Relaxed point defects in SbO2F (P21/c)

Each is one defect in a periodic cell, named by the atoms that it adds and removes. Nearby atoms may have rearranged, and its site needn't be the most stable one. Unless it was free, the lattice is the bulk crystal's, which may come from another functional.

Ge in place of one Sb atom (F16GeO32Sb15, charge +1), loosely relaxed in r2SCAN+rVV10:
64
Lattice="0 -9.5041 0 6.9346 -4.752 5.4153 -8.075 -4.752 5.4156" pbc="T T T"
O -0.324 -8.408 0.515
O -0.612 -3.881 0.723
Sb 1.288 -4.669 1.017
Ge 1.395 -9.731 1.133
Sb -1.577 -6.909 1.743
Sb -1.529 -2.327 1.727
O 0.414 -11.071 1.976
O 0.303 -6.193 2.024
O 1.636 -8.732 2.579
O -2.136 -10.321 2.713
O 1.698 -3.918 2.706
O -2.303 -5.499 2.755
O -0.907 -7.958 3.391
O -0.868 -3.225 3.446
F 2.625 -10.971 3.618
Sb 1.018 -7.269 3.649
F -4.875 -6.275 3.573
Sb 1.041 -11.946 3.739
F 2.584 -6.271 3.652
F -4.984 -11.194 3.982
Sb -1.816 -9.56 4.41
F -3.422 -8.617 4.432
Sb -1.822 -4.781 4.446
F 4.211 -13.354 4.511
F -3.41 -13.317 4.514
F 4.07 -8.517 4.467
O 0.096 -10.35 4.697
O 0.074 -5.608 4.683
O 1.428 -12.71 5.428
O -2.47 -11.051 5.413
O 4.968 -10.977 5.438
O -6.07 -7.983 5.403
O 1.354 -7.967 5.385
O -2.514 -6.299 5.386
O 5.051 -6.21 5.499
O -7.015 -12.788 5.58
O -1.204 -8.644 6.132
O -1.162 -13.401 6.155
F -5.096 -5.498 6.172
Sb 0.745 -14.219 6.391
F -5.33 -10.584 6.4
F 2.315 -10.364 6.386
Sb 0.709 -9.427 6.443
F 2.316 -5.708 6.453
F 3.941 -12.858 7.083
Sb -2.111 -11.833 7.098
F -3.784 -8.034 7.138
Sb -2.202 -7.062 7.076
F -3.708 -12.785 7.167
F 3.787 -7.991 7.171
O -0.258 -15.784 7.357
O -0.212 -11.019 7.415
O -2.794 -15.08 8.129
O 1.046 -13.497 8.126
O -2.792 -10.349 8.098
O 1.037 -8.656 8.179
O -1.538 -7.991 8.767
O -1.482 -12.704 8.861
Sb 0.267 -16.65 9.074
Sb 0.459 -11.961 9.126
Sb -2.44 -14.269 9.806
Sb -2.32 -9.629 9.768
O -0.543 -15.079 10.089
O -0.445 -10.401 10.184

Ge in place of one Sb atom (F16GeO32Sb15, atomic moments summing to 0.8 μB), loosely relaxed in r2SCAN+rVV10:
64
Lattice="0 -9.5041 0 6.9346 -4.752 5.4153 -8.075 -4.752 5.4156" pbc="T T T"
O -0.58 -8.646 0.721
O -0.605 -3.882 0.72
Ge 1.204 -9.496 0.962
Sb -1.553 -7.09 1.702
Sb -1.553 -2.295 1.725
O 0.316 -10.987 1.99
O 0.331 -6.245 1.989
O 1.625 -8.604 2.499
O -2.215 -5.617 2.738
O 1.689 -3.891 2.67
O -2.252 -10.347 2.761
O -0.897 -7.997 3.431
O -0.894 -3.24 3.43
F 2.588 -6.239 3.618
Sb 1.003 -11.913 3.675
F -4.931 -10.971 3.694
F 2.561 -10.891 3.666
Sb 0.99 -7.186 3.679
F -4.917 -6.192 3.652
Sb -1.85 -9.565 4.434
Sb 5.655 -9.556 4.431
Sb -1.839 -4.817 4.412
Sb 5.676 -4.818 4.441
F -3.42 -13.341 4.464
F 4.094 -13.338 4.473
F -3.428 -8.582 4.491
F 4.07 -8.585 4.478
O 0.052 -10.354 4.692
O 0.064 -5.617 4.696
O 1.411 -8.021 5.326
O -6.136 -12.87 5.366
O 1.371 -12.707 5.359
O 4.998 -11.038 5.446
O -6.085 -8.007 5.367
O -2.505 -6.283 5.448
O -2.503 -11.038 5.463
O 4.977 -6.281 5.458
O -1.19 -13.397 6.141
O -1.174 -8.632 6.142
F -5.257 -10.493 6.349
Sb 0.716 -14.17 6.408
F 2.297 -10.419 6.378
Sb -6.792 -9.432 6.416
Sb 0.712 -9.448 6.411
F -5.382 -5.65 6.352
F 2.284 -5.668 6.36
Sb -2.131 -11.82 7.145
Sb -2.125 -7.053 7.133
F -3.714 -12.795 7.187
F 3.793 -12.808 7.168
F -3.705 -8.033 7.185
F 3.812 -8.049 7.182
O -0.223 -15.762 7.4
O -0.228 -11.004 7.412
O 1.083 -13.384 8.089
O 1.122 -8.619 8.076
O -2.785 -15.086 8.161
O -2.788 -10.342 8.167
O -1.463 -7.988 8.845
O -1.469 -12.736 8.861
Sb 0.412 -16.683 9.123
Sb 0.432 -11.912 9.143
O -0.517 -15.139 10.128
O -0.527 -10.367 10.13

Ge in place of one Sb atom (F32GeO64Sb31, charge -1), loosely relaxed in r2SCAN+rVV10:
128
Lattice="7.5048 9.5041 -0.0002 -7.5048 9.5041 0.0002 6.3644 0 10.8307" pbc="T T T"
O -1.929 3.201 0.016
O 5.563 7.942 0.021
O -1.937 7.958 0.023
O -5.636 11.035 0.002
O -1.924 12.703 0.017
O -0.632 5.604 0.729
O -0.63 10.345 0.73
O 6.89 10.33 0.746
O -0.619 15.087 0.727
F 2.877 3.849 0.933
F -4.799 8.636 0.922
F 2.869 8.591 0.936
F 2.87 13.332 0.938
Sb 1.278 4.799 0.989
Ge -6.232 9.625 0.963
Sb 1.28 9.557 0.988
Sb 1.289 14.314 0.987
Sb -1.572 7.181 1.711
Sb 5.968 7.207 1.718
Sb -1.569 11.936 1.712
Sb 5.954 11.9 1.692
F -3.163 6.219 1.765
F 4.382 6.229 1.771
F -3.158 10.972 1.767
F 4.34 10.972 1.761
O 0.337 3.235 1.971
O 0.343 7.972 1.968
O 0.346 12.716 1.969
O 0.325 17.469 1.971
O 1.56 0.783 2.605
O 1.651 5.582 2.674
O -2.213 8.67 2.728
O 5.266 8.673 2.741
O 1.642 10.327 2.679
O -2.213 13.419 2.729
O 5.303 13.401 2.714
O 1.648 15.068 2.684
O -0.913 6.274 3.432
O -0.917 11.025 3.436
O 6.586 6.268 3.45
O 6.569 11.046 3.457
F 2.59 3.253 3.629
F 2.584 8.029 3.64
F 2.589 12.771 3.644
Sb 1.013 2.261 3.653
Sb 0.994 7.063 3.692
Sb 0.992 11.816 3.695
Sb 1.002 16.594 3.657
F 2.609 17.529 3.677
Sb 5.656 4.699 4.415
Sb -1.854 9.439 4.422
Sb 5.654 9.448 4.418
Sb 5.676 14.165 4.407
F 4.055 5.648 4.48
F -3.444 10.405 4.47
F 4.054 10.4 4.49
F 4.086 15.135 4.464
O 0.074 3.891 4.679
O 0.06 8.653 4.672
O 7.558 8.658 4.687
O 0.058 13.397 4.677
O 5.015 3.208 5.436
O 1.358 6.301 5.384
O -2.495 7.952 5.438
O 5.006 7.958 5.44
O 1.358 11.044 5.384
O 8.871 11.04 5.373
O 5.005 12.7 5.442
O 1.339 15.802 5.359
O -1.197 10.35 6.139
O 6.303 15.097 6.141
O 6.301 5.592 6.153
O 6.305 10.347 6.154
F 2.306 8.6 6.338
F 2.308 13.355 6.344
F 2.3 3.857 6.363
Sb 0.706 4.819 6.41
F 9.811 8.594 6.363
Sb 0.711 9.557 6.404
Sb 8.22 9.561 6.396
Sb 0.715 14.318 6.393
Sb 5.385 2.441 7.131
Sb 5.374 7.184 7.127
Sb 5.373 11.934 7.131
Sb 5.372 16.693 7.135
F 3.789 1.481 7.171
F 3.777 6.227 7.182
F 3.778 10.975 7.187
F 3.78 15.727 7.178
O -0.223 7.978 7.384
O 7.283 7.973 7.389
O -0.213 12.725 7.393
O 7.282 12.722 7.389
O 4.724 3.93 8.139
O 1.044 5.609 8.099
O 8.586 5.583 8.086
O 4.725 8.672 8.143
O 1.082 10.329 8.088
O 8.58 10.332 8.091
O 4.727 13.422 8.148
O 4.735 18.178 8.155
O 6.021 1.531 8.847
O 6.02 6.282 8.854
O 6.022 11.026 8.857
O 6.017 15.785 8.86
F 2.037 8.025 9.041
Sb 0.421 7.11 9.147
Sb 7.932 7.061 9.11
F 9.521 8.029 9.063
Sb 0.425 11.789 9.143
Sb 7.933 11.817 9.111
F 2.007 12.771 9.068
F 9.523 12.784 9.057
Sb 5.085 4.685 9.837
Sb 5.081 9.44 9.836
Sb 5.09 14.198 9.839
F 3.496 5.654 9.886
Sb 12.627 9.427 9.864
F 3.492 10.409 9.885
F 11.027 10.389 9.885
F 3.488 15.145 9.885
O 6.993 3.917 10.09
O -0.506 8.671 10.118
O 6.991 8.651 10.094
O 6.997 13.393 10.094
O 8.29 6.293 10.804
O 8.297 11.038 10.799
O 8.325 15.772 10.792
